Relaxed point defects in HgAlPSe (Pca21)

Each is one defect in a periodic cell, named by the atoms that it adds and removes. Nearby atoms may have rearranged, and its site needn't be the most stable one. Unless it was free, the lattice is the bulk crystal's, which may come from another functional.

One Se vacancy (Al12Hg12P12Se11, charge +2), relaxed in r2SCAN+rVV10:
47
Lattice="-6.9613 0 6.5969 0 -8.308 6.5969 6.9613 8.308 6.5969" pbc="T T T"
P 0.745 0.697 2.264
Al -0.626 -0.984 3.215
P -0.766 -0.721 5.597
P -4.212 0.731 5.565
P 2.751 0.758 5.588
Se -0.349 3.121 5.834
Se -0.376 -5.219 5.974
Se 3.063 5.179 6.049
Hg 0.568 -2.662 6.129
Al -2.923 -0.998 6.51
Al 0.592 1.004 6.485
Hg 4.09 2.572 6.58
P 0.773 0.795 8.846
P -2.805 -0.827 8.889
P 4.181 -0.768 8.908
P 4.173 7.504 8.9
Se -3.089 -5.21 9.213
Se -3.135 3.036 9.17
Se 3.867 3.084 9.226
Se 0.384 5.266 9.248
Se -6.547 -3.074 9.304
Al -4.065 -7.352 9.81
Al -4.096 0.935 9.837
Hg -0.524 2.703 9.834
Hg -0.659 -5.898 9.858
Al -0.804 -0.448 9.942
Al 2.91 0.982 9.862
Hg -3.962 -2.685 10.04
Hg 2.981 5.652 9.997
Hg 3.422 -2.736 10.112
P -0.754 -0.723 12.24
P 2.739 0.745 12.194
Se -0.359 3.109 12.496
Se 3.041 5.197 12.619
Se -3.841 -3.136 12.687
Al -6.36 -7.342 13.11
Hg -2.852 -5.781 13.106
Al -2.928 -0.96 13.147
Al 4.051 -0.97 13.142
Al 0.596 1.011 13.145
Hg 4.006 2.622 13.131
Hg 0.493 -2.602 13.22
Hg 0.473 5.723 13.249
P 0.733 0.781 15.49
Al -0.593 -0.925 16.431
Hg -0.545 2.633 16.462
P -0.757 -0.741 18.797

One Se vacancy (Al12Hg12P12Se11, charge -2), loosely relaxed in r2SCAN+rVV10:
47
Lattice="-6.9613 0 6.5969 0 -8.308 6.5969 6.9613 8.308 6.5969" pbc="T T T"
P 0.827 0.694 2.259
Al -0.542 -0.97 3.311
P -4.102 0.792 5.579
P 2.818 0.793 5.552
P -0.58 -0.924 5.657
Se -0.375 3.076 5.821
Se -0.272 -5.297 5.869
Se 3.148 5.247 5.927
Al 0.601 0.93 6.432
Al -2.74 -0.913 6.519
Hg 4.021 2.708 6.541
Hg -0.229 -3.105 7.844
P 0.743 0.87 8.83
P -2.601 -0.771 8.918
P 4.182 -0.839 8.882
P 4.267 7.531 8.89
Se -3.086 -5.225 9.178
Se -6.508 -3.066 9.246
Se 3.931 3.113 9.229
Se -3.267 3.222 9.233
Se 0.427 5.249 9.291
Al 2.951 0.965 9.742
Hg -0.723 2.655 9.679
Al -4.014 -7.36 9.806
Hg -0.497 -5.714 9.768
Al -0.323 -1.038 9.765
Al -3.965 0.993 9.788
Hg 2.031 -2.217 9.948
Hg -3.922 -2.547 10.041
Hg 3.014 5.692 9.973
P 2.806 0.744 12.129
P -0.705 -0.834 12.152
Se -0.323 3.01 12.423
Se -4.13 -2.953 12.64
Se 3.135 5.273 12.613
Al -6.292 -7.404 13.08
Hg -3.095 -5.41 13.09
Al -2.869 -0.963 13.137
Al 4.124 -0.976 13.109
Al 0.628 0.905 13.064
Hg 4.108 2.617 13.078
Hg 0.583 -2.65 13.249
Hg 0.484 5.594 13.201
P 0.791 0.715 15.439
Al -0.624 -0.958 16.38
Hg -0.451 2.619 16.385
P -0.677 -0.796 18.764

One Se vacancy (Al12Hg12P12Se11, charge +1, atomic moments summing to 0.4 μB), relaxed in r2SCAN+rVV10:
47
Lattice="-6.9613 0 6.5969 0 -8.308 6.5969 6.9613 8.308 6.5969" pbc="T T T"
P 0.755 0.665 2.274
Al -0.592 -1.031 3.278
P -4.22 0.773 5.542
P 2.769 0.777 5.576
P -0.728 -0.766 5.661
Se -0.371 3.12 5.797
Se -0.29 -5.146 6.01
Se 3.066 5.197 6.014
Al -2.932 -0.961 6.495
Al 0.594 1.019 6.476
Hg 4.085 2.593 6.594
Hg 0.391 -2.435 7.351
P 4.202 -0.775 8.845
P 0.743 0.855 8.842
P -2.818 -0.826 8.871
P 4.209 7.506 8.911
Se -3.145 3.052 9.13
Se -3.105 -5.203 9.171
Se 3.905 3.071 9.243
Se 0.394 5.266 9.238
Se -6.568 -3.107 9.267
Al -0.631 -0.835 9.669
Al -4.07 -7.351 9.775
Hg -0.675 -5.905 9.812
Al -4.07 0.952 9.831
Al 2.91 0.963 9.81
Hg -0.564 2.695 9.855
Hg 2.983 5.656 9.984
Hg 3.394 -2.737 10.05
Hg -4.04 -2.633 10.063
P -0.73 -0.802 12.063
P 2.768 0.741 12.163
Se -0.349 3.08 12.495
Se 3.06 5.204 12.599
Se -4.071 -3.05 12.691
Hg -2.959 -5.604 13.002
Al -6.376 -7.325 13.106
Al -2.898 -0.996 13.058
Al 4.074 -0.975 13.135
Al 0.589 0.946 13.055
Hg 4.139 2.582 13.051
Hg 0.456 -2.608 13.222
Hg 0.501 5.724 13.243
P 0.725 0.765 15.431
Al -0.587 -0.93 16.41
Hg -0.475 2.626 16.517
P -0.74 -0.748 18.777

One Se vacancy (Al12Hg12P12Se11, charge -1, atomic moments summing to 0.6 μB), loosely relaxed in r2SCAN+rVV10:
47
Lattice="-6.9613 0 6.5969 0 -8.308 6.5969 6.9613 8.308 6.5969" pbc="T T T"
P 0.829 0.644 2.262
Al -0.551 -1.028 3.267
P -0.647 -0.83 5.621
P -4.149 0.787 5.57
P 2.81 0.799 5.565
Se -0.389 3.089 5.867
Se 3.083 5.254 5.866
Se -0.268 -5.219 5.975
Al -2.813 -0.926 6.519
Al 0.613 0.967 6.465
Hg 3.984 2.735 6.559
Hg 0.256 -2.639 7.442
P -2.615 -0.793 8.904
P 4.152 -0.836 8.88
P 0.747 0.869 8.852
P 4.244 7.497 8.885
Se -3.026 -5.237 9.199
Se 3.945 3.109 9.241
Se -3.257 3.195 9.238
Se -6.504 -3.108 9.25
Se 0.406 5.234 9.304
Al -0.35 -1.036 9.715
Al -4.027 -7.372 9.795
Hg 2.113 -2.366 9.819
Al -3.97 0.968 9.804
Al 2.944 0.979 9.767
Hg -0.707 2.644 9.758
Hg -0.552 -5.919 9.902
Hg -3.937 -2.582 9.996
Hg 3 5.662 9.984
P -0.692 -0.834 12.116
P 2.794 0.767 12.147
Se -0.356 3.029 12.458
Se -4.065 -2.982 12.615
Se 3.108 5.254 12.624
Al -6.325 -7.375 13.096
Hg -3.066 -5.498 13.14
Al -2.86 -0.954 13.116
Al 4.083 -0.982 13.101
Al 0.61 0.923 13.069
Hg 4.126 2.613 13.088
Hg 0.469 5.619 13.196
Hg 0.556 -2.614 13.293
P 0.756 0.715 15.453
Al -0.646 -0.978 16.403
Hg -0.439 2.613 16.482
P -0.711 -0.777 18.779

One Se vacancy (Al12Hg12P12Se11, charge -3, atomic moments summing to 0.6 μB), relaxed in r2SCAN+rVV10:
47
Lattice="-6.9613 0 6.5969 0 -8.308 6.5969 6.9613 8.308 6.5969" pbc="T T T"
P 0.807 0.697 2.258
Al -0.557 -0.914 3.286
P -0.637 -0.85 5.64
P -4.143 0.8 5.589
P 2.802 0.773 5.563
Se -0.335 -5.328 5.842
Se -0.399 3.048 5.796
Se 3.114 5.23 5.979
Al -2.794 -0.9 6.537
Al 0.595 0.965 6.457
Hg 4.009 2.694 6.538
Hg -0.156 -2.876 7.543
P 0.757 0.873 8.845
P 4.148 -0.898 8.9
P -2.623 -0.814 8.935
P 4.236 7.527 8.904
Se -2.974 -5.275 9.235
Se 3.916 3.078 9.236
Se -6.538 -3.052 9.279
Se -3.237 3.158 9.254
Se 0.409 5.245 9.323
Hg 0.184 -5.026 9.462
Hg -0.707 2.644 9.711
Al -4.023 -7.338 9.817
Al -0.346 -1.015 9.763
Al -4.005 0.933 9.784
Al 2.953 0.927 9.76
Hg -3.874 -2.719 9.962
Hg 1.938 -2.315 10.008
Hg 3.004 5.672 9.977
P 2.796 0.73 12.144
P -0.723 -0.855 12.168
Se -0.322 2.987 12.462
Se -4.126 -2.985 12.617
Se 3.122 5.27 12.625
Al -6.318 -7.412 13.116
Hg -3.038 -5.437 13.095
Al -2.892 -0.985 13.145
Al 4.099 -0.996 13.126
Al 0.618 0.867 13.083
Hg 0.46 -2.78 13.239
Hg 4.057 2.582 13.206
Hg 0.47 5.603 13.231
P 0.774 0.692 15.453
Al -0.654 -0.971 16.395
Hg -0.439 2.628 16.376
P -0.704 -0.803 18.779

One P vacancy (Al12Hg12P11Se12, charge +3), loosely relaxed in r2SCAN+rVV10:
47
Lattice="-6.9613 0 6.5969 0 -8.308 6.5969 6.9613 8.308 6.5969" pbc="T T T"
Al -0.96 -1.442 3.443
P -4.121 0.767 5.533
P -0.771 -0.774 5.644
P 2.777 0.72 5.64
Se -0.318 -5.174 6
Se -0.332 3.112 6.046
Se 3.076 5.151 6.068
Al -2.943 -1.016 6.545
Al 0.59 0.964 6.478
Hg 4.115 2.561 6.62
Hg 0.553 -2.52 6.727
P 0.717 0.744 8.83
P 4.2 7.561 8.832
P -2.797 -0.852 8.907
P 4.185 -0.81 8.902
Se -3.319 -5.206 8.981
Se -6.52 -3.09 9.235
Se -3.093 3.119 9.249
Se 3.864 3.082 9.242
Se 0.444 5.231 9.238
Se 0.456 -3.055 9.31
Al -4.055 -7.343 9.775
Al -0.581 -0.964 9.825
Al 2.879 0.942 9.783
Hg -0.404 2.672 9.849
Hg 2.963 5.701 9.97
Hg -3.992 -2.607 10.131
Hg 3.039 -2.591 10.115
Al -3.523 1.004 10.062
Hg -1.178 -4.993 10.262
P 2.709 0.697 12.139
P -0.754 -0.72 12.189
Al -6.397 -7.294 12.393
Se -0.35 3.112 12.505
Se 3.103 5.172 12.581
Se -3.893 -3.146 12.674
Hg 4.153 2.481 12.917
Al 4.031 -1.008 13.076
Al 0.579 0.997 13.131
Hg 0.563 -2.487 13.227
Al -2.875 -1.025 13.161
Hg 0.573 5.697 13.173
Hg -2.921 -5.73 13.251
P 0.719 0.713 15.505
Al -0.62 -1.027 16.396
Hg -0.564 2.609 16.4
P -0.765 -0.839 18.76

One P vacancy (Al12Hg12P11Se12, charge -3), loosely relaxed in r2SCAN+rVV10:
47
Lattice="-6.9613 0 6.5969 0 -8.308 6.5969 6.9613 8.308 6.5969" pbc="T T T"
Al -0.238 -0.776 3.378
P 2.64 0.744 5.402
P -4.095 0.778 5.489
P -0.712 -0.79 5.721
Se -0.318 3.101 5.919
Se -0.247 -5.322 5.979
Se 3.095 5.33 6.034
Hg 3.895 2.606 6.459
Al -2.89 -0.952 6.551
Al 0.606 0.982 6.582
Hg 0.434 -2.705 6.777
P 4.184 -0.76 8.919
P -2.93 -0.714 8.898
P 4.447 7.604 8.925
P 0.667 0.827 8.958
Se -2.971 -5.229 9.219
Se -3.399 2.96 9.195
Se 3.883 3.055 9.211
Se 0.428 5.274 9.35
Se -6.613 -3.1 9.374
Se 0.31 -2.989 9.425
Al -4.999 0.593 9.364
Hg -0.225 -6.13 9.61
Al -3.962 -7.334 9.758
Al -0.723 -0.887 9.833
Hg -0.82 2.653 9.771
Hg 3.019 -2.766 9.861
Hg -3.948 -2.744 9.893
Al 2.863 0.973 9.854
Hg 3.14 5.723 9.901
P -0.767 -0.717 12.23
P 2.8 0.801 12.217
Se -0.399 3.069 12.494
Se -3.901 -3.033 12.607
Se 3.031 5.255 12.557
Hg -2.86 -5.642 13.144
Al -2.975 -0.867 13.103
Al 0.604 0.983 13.121
Hg 4.094 2.714 13.145
Al 4.183 -0.898 13.157
Hg 0.385 -2.661 13.265
Al -6.055 -7.374 13.433
Hg 0.389 5.668 13.353
P 0.797 0.724 15.467
Al -0.579 -0.919 16.478
Hg -0.422 2.638 16.474
P -0.606 -0.653 18.867

One P vacancy (Al12Hg12P11Se12, charge +1), relaxed in r2SCAN+rVV10:
47
Lattice="-6.9613 0 6.5969 0 -8.308 6.5969 6.9613 8.308 6.5969" pbc="T T T"
Hg 0.187 1.645 2.848
Al -0.792 -1.146 3.427
P -4.178 0.824 5.635
P 2.739 0.775 5.639
Se -0.3 3.052 5.621
P -0.759 -0.717 5.719
Se -0.446 -5.145 5.914
Se 3.045 5.249 5.969
Hg 4.031 2.69 6.51
Al -2.952 -0.956 6.59
Al 0.577 1.064 6.566
Hg 0.492 -2.547 6.808
P -2.887 -0.791 8.95
P 4.151 -0.752 8.925
P 0.676 0.813 8.916
P 4.161 7.524 8.914
Se -3.156 3.121 9.176
Se 3.82 3.13 9.202
Se 0.358 5.274 9.248
Se -2.735 -5.355 9.325
Se -6.467 -2.967 9.305
Se 0.23 -3.107 9.361
Al -0.655 -0.916 9.849
Al 2.858 1.006 9.83
Al -4.036 -7.296 9.851
Hg 2.775 -2.558 9.914
Al -3.995 1.04 9.926
Hg -0.551 2.714 9.882
Hg -3.746 -2.853 10.02
Hg 2.905 5.655 9.978
P -0.751 -0.736 12.227
P 2.738 0.795 12.194
Se -0.36 3.116 12.548
Se 3.071 5.228 12.618
Al -6.428 -7.224 12.692
Se -3.924 -3.084 12.663
Hg -2.752 -5.623 13.076
Hg 0.417 -2.71 13.146
Al 4.015 -0.954 13.127
Al 0.579 0.984 13.146
Al -2.9 -0.962 13.156
Hg 3.941 2.602 13.329
Hg 0.524 5.736 13.259
P 0.736 0.796 15.523
Al -0.637 -0.937 16.423
Hg -0.609 2.679 16.363
P -0.771 -0.771 18.811

One P vacancy (Al12Hg12P11Se12, charge -1), relaxed in r2SCAN+rVV10:
47
Lattice="-6.9613 0 6.5969 0 -8.308 6.5969 6.9613 8.308 6.5969" pbc="T T T"
Al -0.546 -0.727 2.797
Hg 0.642 2.156 3.002
P -0.744 -0.621 5.388
P 2.783 0.826 5.636
P -4.405 0.715 5.73
Se -0.418 3.072 5.711
Se 2.94 5.201 5.923
Se -3.825 -3.078 6.097
Se -0.346 -5.383 6.173
Al -2.868 -0.884 6.491
Al 0.56 1.032 6.485
Hg 0.386 -2.492 6.561
Hg 4.009 2.729 6.628
Al 0.377 -7.639 6.921
P 4.135 -0.805 8.907
P -2.882 -0.695 8.904
P 0.705 0.786 8.858
P 4.089 7.53 8.891
Se -2.912 3.222 9.132
Se 0.169 -3.031 9.193
Se -6.556 -2.985 9.28
Se 3.892 3.075 9.296
Se 0.455 5.316 9.28
Se -2.898 -5.369 9.389
Hg 2.741 -2.645 9.835
Al -0.683 -0.874 9.826
Al 2.864 0.958 9.823
Hg -0.376 2.757 9.842
Al -4.156 -7.353 9.921
Hg -3.861 -2.804 9.867
Al -3.894 1.213 9.926
Hg 3.08 5.632 10.071
P -0.761 -0.756 12.214
P 2.718 0.775 12.191
Se -0.375 3.053 12.525
Se -3.963 -3.055 12.582
Hg -2.918 -5.734 13.011
Al -2.924 -0.959 13.132
Al 3.943 -1.023 13.121
Hg 0.325 -2.754 13.198
Al 0.569 0.952 13.163
Hg 0.489 5.618 13.212
Hg 4.011 2.54 13.351
P 0.661 0.779 15.533
Al -0.666 -0.966 16.447
Hg -0.479 2.667 16.663
P -0.849 -0.874 18.799

One P vacancy (Al12Hg12P11Se12, charge -2, atomic moments summing to 0.5 μB), relaxed in r2SCAN+rVV10:
47
Lattice="-6.9613 0 6.5969 0 -8.308 6.5969 6.9613 8.308 6.5969" pbc="T T T"
Hg 0.539 1.038 2.227
Al -0.602 -0.882 3.474
Se -0.517 -4.97 5.563
P -4.256 0.878 5.581
P 2.777 0.801 5.742
Se -0.333 3.003 5.659
P -0.805 -0.732 5.81
Se 3.065 5.301 6.037
Al -3.007 -0.859 6.637
Al 0.572 1.019 6.603
Hg 4.056 2.736 6.558
Hg 0.423 -2.633 6.816
P 4.142 -0.796 8.942
P -2.882 -0.782 9.015
P 0.669 0.767 8.965
P 4.228 7.519 8.966
Se -2.785 -5.343 9.261
Se -6.54 -2.934 9.298
Se -3.1 3.06 9.272
Se 3.763 3.108 9.252
Se 0.304 5.253 9.302
Se 0.259 -3.164 9.398
Al -4.02 -7.314 9.824
Al 2.856 0.966 9.844
Hg -3.811 -2.939 9.88
Hg 2.826 -2.657 9.948
Al -0.654 -0.989 9.857
Al -4.144 0.97 10.008
Hg -0.564 2.649 9.966
Hg 2.88 5.713 9.965
P -0.742 -0.799 12.245
P 2.761 0.804 12.208
Se -3.947 -3.064 12.634
Se -0.308 3.114 12.613
Se 2.997 5.317 12.642
Al -6.486 -6.975 12.952
Hg -2.817 -5.64 13.144
Al 0.591 0.939 13.127
Hg 0.317 -2.857 13.183
Al -2.905 -0.972 13.18
Al 4.085 -0.902 13.176
Hg 4.045 2.677 13.223
Hg 0.502 6.025 13.344
P 0.757 0.727 15.477
Hg -0.532 2.729 16.118
Al -0.646 -0.936 16.432
P -0.77 -0.569 18.754

One Hg vacancy (Al12Hg11P12Se12, charge -1, atomic moments summing to 0.5 μB), relaxed in r2SCAN+rVV10:
47
Lattice="-6.9613 0 6.5969 0 -8.308 6.5969 6.9613 8.308 6.5969" pbc="T T T"
P 0.736 0.73 2.289
Al -0.592 -0.986 3.243
P -0.709 -0.776 5.613
P -4.173 0.778 5.584
P 2.816 0.788 5.591
Se -0.334 -5.264 5.892
Se -0.235 3.151 5.949
Se 2.801 5.342 6.055
Al -2.888 -0.976 6.511
Al 0.611 0.981 6.503
Hg 3.837 2.887 6.471
Hg 0.486 -2.645 6.688
P -2.774 -0.797 8.884
P 4.192 -0.794 8.923
P 0.715 0.796 8.877
P 4.208 7.49 8.907
Se 0.346 5.284 8.96
Se -3.055 -5.243 9.224
Se -3.079 3.064 9.196
Se 3.854 3.089 9.228
Se -6.558 -3.094 9.307
Se 0.4 -3.047 9.314
Al -4.034 -7.365 9.815
Al -0.597 -0.931 9.799
Al -4.05 0.961 9.814
Al 2.887 0.961 9.802
Hg -0.395 2.826 9.817
Hg 2.792 5.673 9.868
Hg -0.473 -5.705 9.954
Hg -3.964 -2.665 9.977
Hg 3.04 -2.671 10.054
P -0.775 -0.667 12.153
P 2.803 0.76 12.171
Se -0.407 3.008 12.543
Se 3.064 5.231 12.544
Se -3.88 -3.104 12.613
Al -6.348 -7.373 13.119
Hg -2.749 -5.727 13.113
Al 4.074 -1.008 13.127
Al 0.656 0.934 13.146
Hg 4.05 2.653 13.144
Al -2.893 -0.989 13.163
Hg 0.463 5.592 13.248
P 0.755 0.712 15.504
Al -0.585 -1.035 16.42
Hg -0.571 2.572 16.398
P -0.709 -0.812 18.797

One Al vacancy (Al11Hg12P12Se12, charge -3), relaxed in r2SCAN+rVV10:
47
Lattice="-6.9613 0 6.5969 0 -8.308 6.5969 6.9613 8.308 6.5969" pbc="T T T"
P 0.754 0.734 2.153
Al -0.532 -0.864 3.241
P -0.724 -0.716 5.62
P -4.362 0.723 5.566
P 2.785 0.802 5.603
Se -0.346 3.083 5.937
Se -0.209 -5.366 6.045
Se 3.027 5.219 5.984
Hg 0.147 -2.856 6.412
Al -2.931 -0.858 6.469
Al 0.622 0.973 6.547
Hg 4.095 2.657 6.584
P -2.776 -0.761 8.886
P 4.172 -0.807 8.893
P 0.728 0.772 8.911
P 4.233 7.491 8.868
Se -3.102 -5.275 9.185
Se -3.11 3.05 9.179
Se -6.554 -3.023 9.273
Se 0.334 -3.042 9.252
Se 3.936 3.04 9.267
Se 0.404 5.258 9.325
Hg -0.484 -5.769 9.82
Al -0.619 -0.952 9.827
Al -4.16 0.938 9.816
Al 2.9 0.946 9.836
Al -4.036 -7.414 9.86
Hg 2.924 -2.71 9.889
Hg -0.572 2.642 9.885
Hg -3.927 -2.683 9.965
Hg 3.053 5.661 10.024
P -0.741 -0.745 12.208
P 6.188 -0.531 12.18
P 2.75 0.768 12.192
Se -0.308 3.124 12.542
Se -3.931 -3.062 12.617
Se 3.062 5.247 12.657
Hg -2.958 -5.776 12.991
Al -2.917 -0.967 13.122
Al 4.112 -0.986 13.069
Al 0.589 0.986 13.129
Hg 4.214 2.59 13.057
Hg 0.446 -2.622 13.286
Hg 0.512 6.045 13.273
P 0.732 0.714 15.468
Al -0.643 -0.956 16.5
Hg -0.345 2.621 16.63

One Al vacancy (Al11Hg12P12Se12, charge -2, atomic moments summing to 0.5 μB), loosely relaxed in r2SCAN+rVV10:
47
Lattice="-6.9613 0 6.5969 0 -8.308 6.5969 6.9613 8.308 6.5969" pbc="T T T"
P 0.754 0.738 2.153
Al -0.547 -0.849 3.243
P -4.212 0.708 5.512
P -0.782 -0.684 5.622
P 2.76 0.798 5.618
Se -0.418 3.088 5.939
Se -0.155 -5.352 6.022
Se 3.078 5.249 5.979
Hg 0.133 -2.828 6.399
Al -2.941 -0.977 6.57
Al 0.59 0.99 6.562
Hg 4.082 2.662 6.562
P -2.787 -0.777 8.938
P 4.182 -0.804 8.905
P 0.728 0.766 8.916
P 4.22 7.501 8.88
Se -3.081 -5.264 9.193
Se 0.338 -3.044 9.232
Se -3.118 3.051 9.212
Se 3.923 3.05 9.245
Se -6.582 -3.02 9.293
Se 0.415 5.242 9.299
Al -4.088 -7.377 9.747
Hg -0.438 -5.74 9.828
Al -0.61 -0.961 9.839
Al -4.174 0.937 9.838
Al 2.907 0.951 9.833
Hg 2.908 -2.689 9.89
Hg -0.562 2.638 9.877
Hg -3.964 -2.702 9.971
Hg 3.043 5.642 9.999
P -0.73 -0.753 12.211
P 2.787 0.777 12.191
Se -0.316 3.113 12.53
Se -3.969 -3.037 12.63
Se 3.056 5.193 12.643
Hg -3.043 -5.683 13.087
Al -2.907 -0.953 13.137
Al 4.169 -0.95 13.077
Al 0.607 0.984 13.11
Hg 4.262 2.584 13.062
Hg 0.478 -2.635 13.258
Hg 0.475 5.926 13.279
P 0.689 0.731 15.451
Al -0.623 -0.982 16.481
Hg -0.402 2.638 16.607
P -0.664 -0.553 18.771

One interstitial Se atom (Al12Hg12P12Se13, charge -2), relaxed in r2SCAN+rVV10:
49
Lattice="-6.9613 0 6.5969 0 -8.308 6.5969 6.9613 8.308 6.5969" pbc="T T T"
P 0.695 0.663 2.299
Al -0.682 -0.944 3.286
Se 1.074 2.712 5.149
P -0.872 -0.571 5.638
P -4.261 0.74 5.598
P 2.979 0.158 5.793
Se -0.39 -5.224 6.031
Se 3.353 5.169 6.124
Se -3.886 -3.04 6.169
Al 0.832 0.807 6.512
Hg 4.16 2.166 6.619
Al -2.949 -0.877 6.704
Hg 0.141 -2.412 6.906
P 0.678 0.844 8.887
P 4.141 7.543 8.937
P 4.144 -0.93 8.956
P -2.907 -0.589 9.055
Se -3.18 2.976 9.216
Se 3.833 3.016 9.221
Se 0.526 5.37 9.244
Se -3.231 -5.201 9.263
Se -6.651 -3.046 9.348
Se 0.252 -2.959 9.452
Hg -0.535 2.874 9.623
Al -4.144 -7.358 9.839
Hg -0.759 -5.78 9.784
Al 2.863 0.892 9.802
Al -0.699 -0.813 9.917
Hg 3.069 -2.897 9.997
Hg 2.992 5.696 10.146
Hg -4.03 -2.466 10.162
Al -4.356 1.149 10.256
P 2.751 0.773 12.195
P -0.712 -0.601 12.295
Se -0.388 3.152 12.456
Se -4.504 -3.244 12.631
Hg -2.909 -5.658 12.849
Hg 0.995 -2.241 12.944
Se -1.327 -3.722 13.049
Al -6.385 -7.345 13.18
Al 4.103 -0.921 13.159
Al 0.612 1.099 13.152
Hg 4.045 2.62 13.153
Al -2.687 -1.68 13.258
Hg 0.391 5.661 13.302
P 0.658 0.81 15.51
Al -0.637 -0.963 16.453
Hg -0.558 2.684 16.558
P -0.718 -0.729 18.817

One interstitial Se atom (Al12Hg12P12Se13, charge -1, atomic moments summing to 0.6 μB), relaxed in r2SCAN+rVV10:
49
Lattice="-6.9613 0 6.5969 0 -8.308 6.5969 6.9613 8.308 6.5969" pbc="T T T"
P 0.761 0.63 2.31
Al -0.635 -0.997 3.273
Se 0.721 2.961 5.489
P -0.85 -0.626 5.617
P -4.269 0.71 5.614
P 2.903 0.403 5.682
Se -0.36 -5.223 6.02
Se 3.26 5.22 6.094
Al 0.747 0.859 6.524
Al -2.941 -0.941 6.629
Hg 4.103 2.364 6.555
Hg 0.108 -2.445 6.942
P 4.174 -0.889 8.926
P 0.718 0.786 8.894
P 4.173 7.525 8.939
P -2.773 -0.785 8.986
Se 3.861 3.038 9.207
Se -3.122 -5.229 9.3
Se -6.62 -3.099 9.319
Se -3.188 3.019 9.26
Se 0.472 5.296 9.299
Se 0.313 -3.045 9.457
Hg -0.582 2.717 9.712
Hg -0.651 -5.864 9.841
Al 2.899 0.918 9.808
Al -4.101 -7.364 9.855
Al -0.595 -0.896 9.939
Hg 2.974 -2.754 10.022
Al -4.095 0.923 9.969
Hg -4.045 -2.564 10.11
Hg 3.017 5.652 10.078
P 2.768 0.797 12.195
P -0.69 -0.586 12.288
Se -0.377 3.169 12.455
Se -4.463 -3.089 12.659
Se 3.062 5.227 12.709
Se -1.496 -3.706 12.758
Hg -3.035 -5.674 13.001
Al -6.394 -7.355 13.179
Al -2.759 -1.423 13.188
Al 4.097 -0.913 13.158
Al 0.628 1.121 13.154
Hg 4.069 2.619 13.197
Hg 0.878 -2.236 13.281
Hg 0.42 5.687 13.281
P 0.703 0.795 15.507
Al -0.614 -0.963 16.443
Hg -0.558 2.633 16.558
P -0.73 -0.732 18.808

One interstitial P atom (Al12Hg12P13Se12, charge +1), relaxed in r2SCAN+rVV10:
49
Lattice="-6.9613 0 6.5969 0 -8.308 6.5969 6.9613 8.308 6.5969" pbc="T T T"
P 0.745 0.683 2.296
Al -0.628 -1.026 3.178
P -0.785 -0.976 5.527
P -4.212 0.709 5.533
P 2.839 0.713 5.493
Se -0.362 -5.276 5.949
Se 3.042 5.227 6.028
Al 0.674 0.615 6.323
Se -0.328 2.852 6.261
Al -2.926 -1.019 6.496
Hg 0.487 -2.751 6.69
Hg 3.791 2.599 6.733
P 0.715 2.57 8.341
P 0.937 0.385 8.659
P -2.768 -0.775 8.844
P 4.295 -0.802 8.872
P 4.193 7.562 8.864
Se -3.37 3.134 9.131
Se -3.085 -5.16 9.234
Se -6.53 -3.064 9.201
Se 3.858 3.078 9.327
Se 0.434 5.479 9.324
Hg -0.548 -5.648 9.441
Se 0.423 -3.069 9.367
Al -4.041 -7.302 9.787
Al -0.647 -0.971 9.814
Al 2.982 0.881 9.791
Al -4.051 0.953 9.765
Hg -4.012 -2.559 10.004
Hg 3.05 -2.564 10.033
Hg 3.002 5.746 10.003
Hg -0.933 2.956 10.101
P 2.723 0.768 12.14
P -0.739 -0.708 12.159
Se -3.869 -3.1 12.593
Se -0.535 3.11 12.63
Se 3.008 5.185 12.596
Al -6.345 -7.383 13.123
Hg -2.986 -5.736 13.134
Al -2.863 -0.992 13.116
Al 4.034 -0.942 13.115
Al 0.568 1.037 13.077
Hg 4.005 2.622 13.128
Hg 0.428 5.696 13.142
Hg 0.549 -2.419 13.325
P 0.771 0.908 15.434
Al -0.531 -0.761 16.427
Hg -0.517 2.73 16.441
P -0.779 -0.709 18.785

One interstitial P atom (Al12Hg12P13Se12, charge +3), loosely relaxed in r2SCAN+rVV10:
49
Lattice="-6.9613 0 6.5969 0 -8.308 6.5969 6.9613 8.308 6.5969" pbc="T T T"
P 0.73 0.705 2.285
Al -0.655 -0.961 3.246
P -0.758 -0.69 5.621
P -4.222 0.739 5.572
P 2.778 0.774 5.609
Se -0.241 3.174 5.716
Se -0.479 -5.282 5.963
Hg 0.38 -2.788 6.14
Se 3.131 5.171 6.12
Al -2.916 -0.97 6.542
Al 0.601 1.059 6.457
Hg 4.136 2.532 6.628
P 1.73 -1.11 8.295
P -2.829 -0.792 8.908
P 4.021 -0.837 8.934
P 0.712 0.804 8.889
P 4.149 7.523 8.919
Se -3.068 2.939 8.969
Se -3.208 -5.206 9.222
Se 3.844 3.124 9.237
Se 0.383 5.254 9.189
Se -6.597 -3.069 9.345
Se 0.553 -2.777 9.336
Hg -0.75 -5.864 9.683
Al -4.138 -7.375 9.816
Al -0.755 -0.833 9.938
Al -4.106 0.93 9.852
Al 2.901 1.076 9.929
Hg -4.009 -2.626 10.034
Hg 2.954 5.693 10.036
Hg 3.494 -3.052 10.17
Hg -0.756 2.967 10.154
P 2.717 0.695 12.219
P -0.801 -0.727 12.267
Se -3.902 -3.19 12.643
Se 3.044 5.223 12.63
Se -0.276 3.099 12.667
Hg -2.71 -5.761 12.76
Al -6.35 -7.327 13.139
Hg 0.547 -2.567 13.122
Al -2.96 -1.029 13.118
Al 4.077 -0.972 13.171
Al 0.58 0.925 13.169
Hg 3.877 2.633 13.171
Hg 0.521 5.784 13.346
P 0.643 0.738 15.51
Al -0.572 -1.002 16.515
Hg -0.563 2.638 16.474
P -0.743 -0.746 18.837
